Relaxed structures from a DFT study of CH3Br adsorbed on Si-terminated tetragonal WSi2(112)

They can include metastable forms and reference structures, such as a clean host or a free molecule. Learned potentials proposed many of the starting structures, and made any amorphous part.

A slab (BrCH3Si60W24), relaxed in rev-vdW-DF2 with the first 48 atoms held:
89
Lattice="12.8777 0 0 -3.2607 9.6582 0 0 0 25" pbc="T T F"
Si 3.079 3.092 6
Si 9.518 3.092 6
Si -0.154 6.311 6
Si 6.285 6.311 6
Si 3.051 9.531 6
Si 9.49 9.531 6
Si 5.51 2.3 6.67
Si 11.949 2.3 6.67
Si 2.276 5.519 6.67
Si 8.715 5.519 6.67
Si -0.957 8.739 6.67
Si 5.482 8.739 6.67
W 1.479 1.485 7.322
W 7.918 1.485 7.322
W 4.685 4.705 7.322
W 11.124 4.705 7.322
W 1.451 7.924 7.322
W 7.89 7.924 7.322
Si 3.887 0.671 7.973
Si 10.326 0.671 7.973
Si 0.654 3.89 7.973
Si 7.093 3.89 7.973
Si 3.86 7.109 7.973
Si 10.299 7.109 7.973
Si 3.085 3.098 8.643
Si 9.524 3.098 8.643
Si -0.148 6.317 8.643
Si 6.29 6.317 8.643
Si 3.057 9.537 8.643
Si 9.496 9.537 8.643
W 5.493 2.283 9.294
W 11.932 2.283 9.294
W 2.26 5.503 9.294
W 8.699 5.503 9.294
W -0.973 8.722 9.294
W 5.465 8.722 9.294
Si 1.462 1.468 9.946
Si 7.901 1.468 9.946
Si 4.668 4.688 9.946
Si 11.107 4.688 9.946
Si 1.435 7.907 9.946
Si 7.874 7.907 9.946
Si 3.893 0.676 10.616
Si 10.332 0.676 10.616
Si 0.66 3.896 10.616
Si 7.099 3.896 10.616
Si 3.866 7.115 10.616
Si 10.304 7.115 10.616
W 3.076 3.091 11.271
W 9.513 3.09 11.27
W -0.157 6.31 11.271
W 6.283 6.308 11.273
W 3.049 9.532 11.282
W 9.489 9.528 11.268
Si 5.491 8.727 11.848
Si 5.504 2.297 11.883
Si 11.95 2.298 11.881
Si 2.272 5.511 11.88
Si 8.713 5.515 11.885
Si -0.961 8.734 11.883
Si 7.888 1.485 12.745
Si 1.449 1.47 12.768
Si 4.653 4.69 12.765
Si 11.092 4.689 12.769
Si 1.418 7.907 12.758
Si 7.864 7.905 12.774
W 3.92 0.701 13.18
W 10.359 0.703 13.178
W 0.686 3.919 13.18
W 7.126 3.918 13.18
W 3.891 7.135 13.172
W 10.329 7.139 13.18
Si 3.044 3.1 13.886
Si 9.484 3.099 13.885
Si -0.189 6.319 13.886
Si 6.246 6.317 13.891
Si 2.999 9.53 13.898
Si 9.459 9.538 13.876
Si 5.373 8.957 14.322
Si 5.44 2.482 14.391
Si 11.883 2.474 14.391
Si 2.212 5.702 14.384
Si 8.658 5.678 14.403
Si -1.018 8.909 14.398
H 10.902 0.035 16.583
H 7.884 7.911 16.789
Br 5.486 8.559 17.169
C 7.435 8.817 17.207
H 7.708 8.974 18.253

A slab (BrCH3Si60W24), relaxed in rev-vdW-DF2 with the first 48 atoms held:
89
Lattice="12.8777 0 0 -3.2607 9.6582 0 0 0 25" pbc="T T F"
Si 3.079 3.092 6
Si 9.518 3.092 6
Si -0.154 6.311 6
Si 6.285 6.311 6
Si 3.051 9.531 6
Si 9.49 9.531 6
Si 5.51 2.3 6.67
Si 11.949 2.3 6.67
Si 2.276 5.519 6.67
Si 8.715 5.519 6.67
Si -0.957 8.739 6.67
Si 5.482 8.739 6.67
W 1.479 1.485 7.322
W 7.918 1.485 7.322
W 4.685 4.705 7.322
W 11.124 4.705 7.322
W 1.451 7.924 7.322
W 7.89 7.924 7.322
Si 3.887 0.671 7.973
Si 10.326 0.671 7.973
Si 0.654 3.89 7.973
Si 7.093 3.89 7.973
Si 3.86 7.109 7.973
Si 10.299 7.109 7.973
Si 3.085 3.098 8.643
Si 9.524 3.098 8.643
Si -0.148 6.317 8.643
Si 6.29 6.317 8.643
Si 3.057 9.537 8.643
Si 9.496 9.537 8.643
W 5.493 2.283 9.294
W 11.932 2.283 9.294
W 2.26 5.503 9.294
W 8.699 5.503 9.294
W -0.973 8.722 9.294
W 5.465 8.722 9.294
Si 1.462 1.468 9.946
Si 7.901 1.468 9.946
Si 4.668 4.688 9.946
Si 11.107 4.688 9.946
Si 1.435 7.907 9.946
Si 7.874 7.907 9.946
Si 3.893 0.676 10.616
Si 10.332 0.676 10.616
Si 0.66 3.896 10.616
Si 7.099 3.896 10.616
Si 3.866 7.115 10.616
Si 10.304 7.115 10.616
W 3.079 3.088 11.278
W 9.515 3.089 11.271
W -0.157 6.309 11.276
W 6.283 6.306 11.269
W 3.048 9.529 11.271
W 9.489 9.528 11.271
Si 2.267 5.525 11.848
Si 5.507 2.294 11.886
Si 11.938 2.298 11.879
Si 8.71 5.517 11.883
Si -0.963 8.737 11.882
Si 5.479 8.739 11.882
Si 4.684 4.674 12.744
Si 1.464 1.452 12.753
Si 7.904 1.453 12.764
Si 11.107 4.673 12.762
Si 1.436 7.895 12.764
Si 7.876 7.893 12.764
W 3.918 0.701 13.182
W 10.355 0.703 13.181
W 0.682 3.922 13.174
W 7.121 3.923 13.18
W 3.892 7.141 13.179
W 10.329 7.143 13.179
Si 3.082 3.037 13.89
Si 9.526 3.051 13.886
Si -0.148 6.264 13.896
Si 6.297 6.272 13.88
Si 3.059 9.485 13.886
Si 9.5 9.485 13.889
Si 2.5 5.404 14.323
Si -0.708 2.204 14.379
Si 5.719 2.205 14.398
Si 8.916 5.433 14.392
Si -0.748 8.645 14.389
Si 5.681 8.654 14.391
H 4.933 4.662 16.723
H 4.579 6.438 16.741
Br 2.505 5.106 17.195
C 4.435 5.481 17.251
H 4.714 5.525 18.307

A slab (BrCH3Si60W24), relaxed in rev-vdW-DF2 with the first 48 atoms held:
89
Lattice="12.8777 0 0 -3.2607 9.6582 0 0 0 25" pbc="T T F"
Si 3.079 3.092 6
Si 9.518 3.092 6
Si -0.154 6.311 6
Si 6.285 6.311 6
Si 3.051 9.531 6
Si 9.49 9.531 6
Si 5.51 2.3 6.67
Si 11.949 2.3 6.67
Si 2.276 5.519 6.67
Si 8.715 5.519 6.67
Si -0.957 8.739 6.67
Si 5.482 8.739 6.67
W 1.479 1.485 7.322
W 7.918 1.485 7.322
W 4.685 4.705 7.322
W 11.124 4.705 7.322
W 1.451 7.924 7.322
W 7.89 7.924 7.322
Si 3.887 0.671 7.973
Si 10.326 0.671 7.973
Si 0.654 3.89 7.973
Si 7.093 3.89 7.973
Si 3.86 7.109 7.973
Si 10.299 7.109 7.973
Si 3.085 3.098 8.643
Si 9.524 3.098 8.643
Si -0.148 6.317 8.643
Si 6.29 6.317 8.643
Si 3.057 9.537 8.643
Si 9.496 9.537 8.643
W 5.493 2.283 9.294
W 11.932 2.283 9.294
W 2.26 5.503 9.294
W 8.699 5.503 9.294
W -0.973 8.722 9.294
W 5.465 8.722 9.294
Si 1.462 1.468 9.946
Si 7.901 1.468 9.946
Si 4.668 4.688 9.946
Si 11.107 4.688 9.946
Si 1.435 7.907 9.946
Si 7.874 7.907 9.946
Si 3.893 0.676 10.616
Si 10.332 0.676 10.616
Si 0.66 3.896 10.616
Si 7.099 3.896 10.616
Si 3.866 7.115 10.616
Si 10.304 7.115 10.616
W 3.077 3.089 11.271
W 9.515 3.09 11.27
W -0.157 6.309 11.271
W 6.285 6.308 11.283
W 3.048 9.53 11.274
W 9.488 9.525 11.271
Si 5.469 8.747 11.849
Si 5.504 2.297 11.885
Si 11.946 2.301 11.881
Si 2.267 5.517 11.879
Si 8.712 5.513 11.884
Si -0.963 8.738 11.881
Si 7.893 7.893 12.738
Si 1.464 1.452 12.764
Si 7.901 1.456 12.766
Si 4.669 4.67 12.754
Si 11.113 4.674 12.759
Si 1.435 7.892 12.761
W 3.917 0.704 13.179
W 10.358 0.704 13.179
W 0.684 3.922 13.181
W 7.124 3.92 13.184
W 3.886 7.142 13.173
W 10.328 7.143 13.18
Si 3.089 3.048 13.887
Si 9.529 3.047 13.88
Si 6.286 6.249 13.9
Si -0.146 6.269 13.888
Si 3.058 9.48 13.892
Si 9.498 9.486 13.889
Si 5.732 8.606 14.322
Si -0.716 2.204 14.386
Si 5.715 2.203 14.399
Si 2.495 5.427 14.379
Si 8.934 5.421 14.392
Si -0.752 8.651 14.387
H 9.727 1.215 16.601
H 7.945 1.471 16.783
C 8.841 1.014 17.213
Br 5.307 8.727 17.169
H 8.986 1.286 18.262

A slab (BrCH3Si60W24), relaxed in rev-vdW-DF2 with the first 48 atoms held:
89
Lattice="12.8777 0 0 -3.2607 9.6582 0 0 0 25" pbc="T T F"
Si 3.079 3.092 6
Si 9.518 3.092 6
Si -0.154 6.311 6
Si 6.285 6.311 6
Si 3.051 9.531 6
Si 9.49 9.531 6
Si 5.51 2.3 6.67
Si 11.949 2.3 6.67
Si 2.276 5.519 6.67
Si 8.715 5.519 6.67
Si -0.957 8.739 6.67
Si 5.482 8.739 6.67
W 1.479 1.485 7.322
W 7.918 1.485 7.322
W 4.685 4.705 7.322
W 11.124 4.705 7.322
W 1.451 7.924 7.322
W 7.89 7.924 7.322
Si 3.887 0.671 7.973
Si 10.326 0.671 7.973
Si 0.654 3.89 7.973
Si 7.093 3.89 7.973
Si 3.86 7.109 7.973
Si 10.299 7.109 7.973
Si 3.085 3.098 8.643
Si 9.524 3.098 8.643
Si -0.148 6.317 8.643
Si 6.29 6.317 8.643
Si 3.057 9.537 8.643
Si 9.496 9.537 8.643
W 5.493 2.283 9.294
W 11.932 2.283 9.294
W 2.26 5.503 9.294
W 8.699 5.503 9.294
W -0.973 8.722 9.294
W 5.465 8.722 9.294
Si 1.462 1.468 9.946
Si 7.901 1.468 9.946
Si 4.668 4.688 9.946
Si 11.107 4.688 9.946
Si 1.435 7.907 9.946
Si 7.874 7.907 9.946
Si 3.893 0.676 10.616
Si 10.332 0.676 10.616
Si 0.66 3.896 10.616
Si 7.099 3.896 10.616
Si 3.866 7.115 10.616
Si 10.304 7.115 10.616
W 3.077 3.089 11.271
W 9.515 3.09 11.271
W -0.157 6.309 11.271
W 6.285 6.308 11.281
W 3.048 9.529 11.272
W 9.488 9.526 11.271
Si 5.504 2.298 11.884
Si 11.945 2.301 11.878
Si 2.266 5.518 11.88
Si 8.712 5.514 11.883
Si -0.962 8.737 11.883
Si 5.472 8.745 11.851
Si 7.89 7.894 12.742
Si 1.463 1.452 12.764
Si 7.902 1.458 12.767
Si 4.67 4.672 12.756
Si 11.11 4.673 12.761
Si 1.434 7.892 12.763
W 3.917 0.704 13.18
W 10.358 0.702 13.178
W 0.682 3.921 13.181
W 7.123 3.921 13.182
W 3.887 7.143 13.175
W 10.328 7.143 13.18
Si 3.087 3.047 13.886
Si 9.526 3.045 13.889
Si -0.147 6.27 13.887
Si 6.289 6.258 13.898
Si 3.058 9.491 13.879
Si 9.498 9.488 13.888
Si 5.705 8.629 14.33
Si -0.73 2.211 14.381
Si 5.71 2.212 14.398
Si 2.491 5.421 14.38
Si 8.925 5.426 14.389
Si -0.761 8.656 14.394
H 3.162 7.46 16.542
Br 5.2 8.769 17.188
C 3.351 8.127 17.39
H 2.703 9.007 17.368
H 3.304 7.601 18.347

A slab (BrCH3Si60W24), relaxed in rev-vdW-DF2 with the first 48 atoms held:
89
Lattice="12.8777 0 0 -3.2607 9.6582 0 0 0 25" pbc="T T F"
Si 3.079 3.092 6
Si 9.518 3.092 6
Si -0.154 6.311 6
Si 6.285 6.311 6
Si 3.051 9.531 6
Si 9.49 9.531 6
Si 5.51 2.3 6.67
Si 11.949 2.3 6.67
Si 2.276 5.519 6.67
Si 8.715 5.519 6.67
Si -0.957 8.739 6.67
Si 5.482 8.739 6.67
W 1.479 1.485 7.322
W 7.918 1.485 7.322
W 4.685 4.705 7.322
W 11.124 4.705 7.322
W 1.451 7.924 7.322
W 7.89 7.924 7.322
Si 3.887 0.671 7.973
Si 10.326 0.671 7.973
Si 0.654 3.89 7.973
Si 7.093 3.89 7.973
Si 3.86 7.109 7.973
Si 10.299 7.109 7.973
Si 3.085 3.098 8.643
Si 9.524 3.098 8.643
Si -0.148 6.317 8.643
Si 6.29 6.317 8.643
Si 3.057 9.537 8.643
Si 9.496 9.537 8.643
W 5.493 2.283 9.294
W 11.932 2.283 9.294
W 2.26 5.503 9.294
W 8.699 5.503 9.294
W -0.973 8.722 9.294
W 5.465 8.722 9.294
Si 1.462 1.468 9.946
Si 7.901 1.468 9.946
Si 4.668 4.688 9.946
Si 11.107 4.688 9.946
Si 1.435 7.907 9.946
Si 7.874 7.907 9.946
Si 3.893 0.676 10.616
Si 10.332 0.676 10.616
Si 0.66 3.896 10.616
Si 7.099 3.896 10.616
Si 3.866 7.115 10.616
Si 10.304 7.115 10.616
W 3.077 3.09 11.271
W 9.514 3.09 11.271
W -0.157 6.309 11.271
W 6.285 6.308 11.278
W 3.049 9.529 11.276
W 9.488 9.526 11.269
Si 5.473 8.744 11.848
Si 5.504 2.298 11.882
Si 11.946 2.301 11.882
Si 2.266 5.518 11.879
Si 8.713 5.514 11.886
Si -0.963 8.737 11.883
Si 7.89 7.893 12.744
Si 1.465 1.454 12.764
Si 7.902 1.457 12.764
Si 4.67 4.672 12.753
Si 11.109 4.673 12.764
Si 1.435 7.893 12.762
W 3.917 0.704 13.18
W 10.358 0.703 13.179
W 0.683 3.922 13.181
W 7.124 3.921 13.182
W 3.887 7.142 13.174
W 10.326 7.142 13.18
Si 3.088 3.046 13.888
Si 9.525 3.046 13.886
Si -0.146 6.27 13.886
Si 6.287 6.256 13.89
Si 3.057 9.484 13.896
Si 9.502 9.492 13.88
Si 5.704 8.624 14.323
Si -0.731 2.215 14.391
Si 5.718 2.206 14.389
Si 2.497 5.423 14.379
Si 8.924 5.425 14.398
Si -0.756 8.652 14.392
H 8.136 7.877 16.72
H 7.785 9.653 16.751
Br 5.708 8.322 17.196
C 7.639 8.693 17.254
H 7.919 8.728 18.31
